Relaxed surfaces of Cs2HgPdBr6 (I4/mmm)

Miller indices refer to the conventional cell with roughly a = 7.8 Å, c = 11.0 Å. A slab's termination, or an adsorbate's site, needn't be the most stable one. Unless it was free, the lattice is the bulk crystal's, which may come from another functional.

A (001) slab (18 Br, 6 Cs, 3 Hg and 3 Pd atoms), relaxed in r2SCAN+rVV10:
30
Lattice="7.7799 0 0 0 7.7799 0 0 0 32.841" pbc="T T F"
Br 0 0 8.301
Cs 0 3.89 8.75
Hg 0 0 10.792
Br 2.158 2.15 10.997
Br 5.622 2.15 10.997
Pd 3.89 3.89 10.958
Br 2.158 5.63 10.997
Br 5.622 5.63 10.997
Br 0 0 13.292
Cs 3.89 0 13.67
Cs 0 3.89 13.73
Br 3.89 3.89 13.939
Pd 0 0 16.42
Br 1.739 1.735 16.42
Br 6.041 1.735 16.42
Hg 3.89 3.89 16.42
Br 1.739 6.045 16.42
Br 6.041 6.045 16.42
Br 3.89 3.89 18.902
Cs 0 3.89 19.111
Cs 3.89 0 19.171
Br 0 0 19.549
Br 2.158 2.15 21.844
Br 5.622 2.15 21.844
Br 2.158 5.63 21.844
Br 5.622 5.63 21.844
Pd 3.89 3.89 21.883
Hg 0 0 22.049
Cs 0 3.89 24.091
Br 0 0 24.54

A (112) slab (18 Br, 6 Cs, 3 Hg and 3 Pd atoms), relaxed in r2SCAN+rVV10:
30
Lattice="7.7698 0 0 0 11.0024 0 0 0 27.6905" pbc="T T F"
Br 2.097 0 8.24
Br 5.837 5.501 8.364
Hg 0.215 0 9.827
Pd 7.709 5.501 9.94
Br 7.734 3.042 9.968
Br 7.734 7.961 9.968
Cs 3.884 2.859 10.099
Cs 3.884 8.143 10.099
Br 6.009 0 11.337
Br 1.814 5.501 11.564
Br 5.735 5.501 12.15
Br 2.006 0 12.297
Pd 3.915 0 13.845
Br 3.915 2.45 13.845
Cs 0.03 2.808 13.845
Hg 3.915 5.501 13.845
Cs 0.03 8.194 13.845
Br 3.915 8.553 13.845
Br 5.824 0 15.394
Br 2.096 5.501 15.54
Br 6.016 5.501 16.126
Br 1.822 0 16.354
Cs 3.946 2.859 17.592
Cs 3.946 8.143 17.592
Br 0.096 3.042 17.722
Br 0.096 7.961 17.722
Pd 0.121 5.501 17.751
Hg 7.615 0 17.864
Br 1.993 5.501 19.326
Br 5.733 0 19.451

A (101) slab (12 Br, 4 Cs, 2 Hg and 2 Pd atoms), relaxed in r2SCAN+rVV10 with the first 6 atoms held:
20
Lattice="7.7698 0 0 3.8749 6.7347 0 0 0 28.933" pbc="T T F"
Hg 3.895 2.253 12.95
Br 2.129 1.231 14.396
Cs 7.78 4.499 14.537
Br 6.045 1.016 14.702
Br 3.895 4.733 14.702
Pd 0.02 0.012 16.123
Cs 3.867 2.237 8.428
Br 7.717 2.426 8.36
Br 5.951 5.479 8.36
Pd 7.731 4.471 9.719
Br 9.57 3.554 11.098
Br 7.853 6.522 11.098
Cs 0.109 0.063 11.373
Br 5.684 3.288 11.549
Br 7.861 2.076 17.466
Br 5.72 5.778 17.466
Cs 3.998 2.312 17.563
Br 9.513 5.502 18.318
Hg 7.615 4.404 19.424
Br 5.87 3.395 20.785

A (301) slab (30 Br, 10 Cs, 5 Hg and 5 Pd atoms), relaxed in r2SCAN+rVV10 with the first 20 atoms held:
50
Lattice="7.7799 0 0 3.89 16.9144 0 0 0 30.0084" pbc="T T F"
Cs 7.78 12.455 13.041
Br 3.89 12.692 13.097
Br 1.743 3.952 13.238
Br 6.037 3.952 13.238
Hg 3.89 15.125 13.672
Br 5.633 9.384 14.106
Br 9.927 9.384 14.106
Br 7.78 0.644 14.247
Cs 3.89 0.881 14.303
Pd 7.78 3.551 14.934
Cs 3.89 6.221 15.565
Br 7.78 6.457 15.621
Br 6.037 14.631 15.761
Br 9.523 14.631 15.761
Hg 7.78 8.891 16.196
Br 1.743 3.15 16.63
Br 6.037 3.15 16.63
Br 7.78 11.324 16.771
Cs 3.89 11.561 16.827
Pd 7.78 14.231 17.458
Br 6.023 16.175 8.215
Br 9.532 16.159 8.212
Cs 3.895 13.405 9.459
Pd 7.776 15.904 9.883
Br 3.88 2.039 10.427
Cs 7.77 1.296 10.469
Br 5.66 10.278 10.725
Br 9.907 10.279 10.726
Hg 3.878 4.409 11.123
Br 3.885 6.853 11.518
Br 6.064 15.539 11.634
Br 9.49 15.524 11.628
Cs 7.779 7.41 11.964
Pd 3.891 9.823 12.38
Cs 3.891 16.689 17.943
Br 5.609 8.474 18.25
Br 2.175 8.484 18.254
Br 3.895 0.249 18.353
Hg 3.901 2.687 18.772
Br 6.024 13.712 19.11
Br 9.532 13.704 19.105
Br 3.9 5.063 19.437
Cs 7.786 5.771 19.397
Pd 3.891 8.088 20.001
Cs 7.778 10.542 20.479
Br 3.891 11.296 21.189
Hg 3.893 13.744 21.285
Br 2.136 7.759 21.662
Br 5.642 7.753 21.661
Br 3.887 16.148 21.694

A (301) slab (42 Br, 14 Cs, 7 Hg and 7 Pd atoms), relaxed in r2SCAN+rVV10 with the first 20 atoms held:
70
Lattice="7.7799 0 0 3.89 16.9144 0 0 0 35.056" pbc="T T F"
Cs 3.89 6.221 15.565
Br 7.78 6.457 15.621
Br 6.037 14.631 15.761
Br 9.523 14.631 15.761
Hg 7.78 8.891 16.196
Br 1.743 3.15 16.63
Br 6.037 3.15 16.63
Br 7.78 11.324 16.771
Cs 3.89 11.561 16.827
Pd 7.78 14.231 17.458
Br 3.89 0.223 18.144
Cs 3.89 16.901 18.089
Br 2.147 8.397 18.285
Br 5.633 8.397 18.285
Hg 3.89 2.656 18.72
Br 6.037 13.83 19.154
Br 9.523 13.83 19.154
Br 3.89 5.089 19.295
Cs 7.78 5.326 19.35
Pd 3.89 7.996 19.981
Br 6.022 16.12 8.258
Br 9.525 16.104 8.254
Cs 3.892 13.364 9.513
Pd 7.773 15.843 9.926
Br 3.885 1.987 10.44
Cs 7.769 1.239 10.496
Br 5.66 10.27 10.713
Br 9.897 10.274 10.715
Hg 3.882 4.368 11.098
Br 3.885 6.818 11.446
Br 6.059 15.471 11.677
Br 9.487 15.453 11.669
Cs 7.78 7.374 11.935
Pd 3.887 9.805 12.355
Cs 7.775 12.374 13.116
Br 1.745 3.962 13.209
Br 6.044 3.974 13.213
Br 3.887 12.643 13.214
Hg 3.883 15.1 13.726
Br 2.166 9.337 14.084
Br 5.606 9.33 14.079
Br 7.773 0.644 14.249
Cs 3.888 0.844 14.284
Pd 7.782 3.557 14.923
Cs 7.782 10.7 20.647
Br 3.896 10.901 20.667
Br 1.732 2.229 20.802
Br 6.059 2.242 20.808
Hg 3.896 13.349 21.216
Br 2.146 7.593 21.699
Br 5.63 7.582 21.693
Br 3.891 15.804 21.71
Cs 7.785 16.008 21.838
Pd 7.785 1.766 22.502
Cs 3.89 4.252 22.999
Br 6.064 12.972 23.282
Br 9.505 12.959 23.277
Br 7.787 4.705 23.456
Hg 7.79 7.148 23.831
Br 1.76 1.21 24.132
Br 6.024 1.223 24.138
Cs 3.898 10.235 24.418
Br 7.786 9.528 24.481
Pd 7.784 12.569 25.028
Cs 3.889 15.009 25.497
Br 7.785 15.745 26.232
Hg 3.896 1.278 26.326
Br 3.888 3.683 26.733
Br 6.03 12.231 26.686
Br 9.535 12.223 26.685

A (213) slab (30 Br, 10 Cs, 5 Hg and 5 Pd atoms), relaxed in r2SCAN+rVV10 with the first 24 atoms held:
50
Lattice="7.7698 0 0 -3.8749 16.9547 0 0 0 31.1423" pbc="T T F"
Br -1.746 12.896 12.868
Cs 3.905 4.458 13.036
Br 0.02 4.736 12.97
Br 2.17 12.981 13.232
Hg 0.02 1.78 13.666
Br 1.765 7.534 14.1
Cs 0.03 16.058 14.296
Br 3.915 15.78 14.362
Br 5.681 7.62 14.464
Pd 3.915 13.38 14.927
Br 6.024 2.186 15.389
Br 3.915 10.981 15.491
Cs 0.03 10.703 15.557
Br 2.17 2.272 15.753
Hg 3.915 8.025 16.187
Br -2.109 13.779 16.621
Cs 0.03 5.348 16.817
Br 3.915 5.07 16.883
Br 1.806 13.865 16.985
Pd 3.915 2.67 17.448
Br 2.149 8.431 17.91
Br 3.915 0.271 18.012
Cs -3.845 16.948 18.078
Br -1.705 8.517 18.274
Br 1.886 0.642 8.343
Br 3.796 3.387 9.391
Cs -0.072 3.557 9.495
Br 1.806 12.134 9.462
Pd 3.747 0.982 9.898
Br -0.097 15.508 10.437
Cs 3.842 15.33 10.622
Br 5.997 6.725 10.746
Hg 0.06 12.549 11.165
Br 5.639 1.291 11.48
Br -0.005 9.543 11.867
Br 1.812 1.387 11.993
Cs 3.866 9.744 11.961
Pd -0.017 7.14 12.412
Hg -0.005 14.247 18.679
Br 5.741 3.066 19.055
Cs 3.986 11.428 19.23
Br 0.107 11.289 19.362
Pd 0.133 8.885 19.918
Br 1.754 2.964 19.977
Cs 3.958 6.184 20.423
Br 0.106 6.475 20.434
Br -1.737 14.636 20.407
Hg -0.143 3.606 21.402
Br 1.959 9.238 21.508
Br 5.872 4.014 23.034

A (100) slab (18 Br, 6 Cs, 3 Hg and 3 Pd atoms), relaxed in r2SCAN+rVV10:
30
Lattice="7.7799 0 0 0 10.974 0 0 0 27.6459" pbc="T T F"
Br 2.127 0 8.238
Br 5.653 0 8.238
Br 3.89 3.039 9.75
Br 3.89 7.935 9.75
Pd 3.89 0 9.93
Hg 3.89 5.487 9.898
Cs 0 2.431 10.042
Cs 0 8.543 10.042
Br 2.174 0 11.728
Br 5.606 0 11.728
Br 1.737 5.487 12.067
Br 6.043 5.487 12.067
Hg 0 0 13.823
Br 0 2.499 13.823
Cs 3.89 2.737 13.823
Pd 0 5.487 13.823
Cs 3.89 8.237 13.823
Br 0 8.475 13.823
Br 1.737 5.487 15.579
Br 6.043 5.487 15.579
Br 2.174 0 15.918
Br 5.606 0 15.918
Cs 0 2.431 17.604
Cs 0 8.543 17.604
Pd 3.89 0 17.716
Hg 3.89 5.487 17.748
Br 3.89 3.039 17.896
Br 3.89 7.935 17.896
Br 2.127 0 19.408
Br 5.653 0 19.408
